Relaxed surfaces of MgAg (Pm-3m)

Miller indices refer to the conventional cell with roughly a = 3.3 Å. A slab's termination, or an adsorbate's site, needn't be the most stable one. Unless it was free, the lattice is the bulk crystal's, which may come from another functional.

A (110) slab with Cl added as an adsorbate (Ag8ClMg8), relaxed in RPBE with the first 8 atoms held:
17
Lattice="3.3807 4.781 0 -3.3807 4.781 0 0 0 21.5715" pbc="T T F"
Mg 0 0 5.92
Mg 0 4.781 5.92
Ag -1.69 2.39 5.982
Ag 1.69 2.39 5.982
Mg 0 2.39 8.331
Mg 0 7.171 8.331
Ag -1.69 4.781 8.362
Ag 1.69 4.781 8.362
Mg -0.005 4.766 10.646
Mg 0.006 9.551 10.685
Ag -1.688 7.159 10.829
Ag 1.688 7.152 10.767
Ag -1.639 4.644 12.898
Ag 1.644 4.878 12.884
Mg 0.064 2.342 13.292
Mg -0.063 7.185 13.291
Cl -1.691 7.132 15.176

A (110) slab with Cl added as an adsorbate (Ag8ClMg8), relaxed in RPBE with the first 8 atoms held:
17
Lattice="3.3807 4.781 0 -3.3807 4.781 0 0 0 21.5715" pbc="T T F"
Mg 0 0 5.92
Mg 0 4.781 5.92
Ag -1.69 2.39 5.982
Ag 1.69 2.39 5.982
Mg 0 2.39 8.331
Mg 0 7.171 8.331
Ag -1.69 4.781 8.362
Ag 1.69 4.781 8.362
Mg 0 4.815 10.642
Mg 0 9.517 10.711
Ag -1.612 2.371 10.791
Ag 1.612 2.371 10.791
Ag -1.525 4.755 12.962
Ag 1.525 4.755 12.962
Mg 0 7.235 13.043
Mg 0 2.335 13.284
Cl 0 0.909 15.174

A (110) slab with OH added as an adsorbate (Ag8HMg8O), relaxed in RPBE with the first 8 atoms held:
18
Lattice="3.3807 4.781 0 -3.3807 4.781 0 0 0 21.5715" pbc="T T F"
Mg 0 0 5.92
Mg 0 4.781 5.92
Ag -1.69 2.39 5.982
Ag 1.69 2.39 5.982
Mg 0 2.39 8.331
Mg 0 7.171 8.331
Ag -1.69 4.781 8.362
Ag 1.69 4.781 8.362
Mg -3.377 4.784 10.691
Mg -0.003 4.784 10.674
Ag -1.69 2.39 10.799
Ag 1.69 2.397 10.769
Ag 1.669 4.602 12.917
Ag -1.668 4.967 12.925
Mg -0.113 2.378 13.32
Mg 0.113 7.187 13.32
O -1.69 2.411 14.579
H -1.689 2.565 15.534
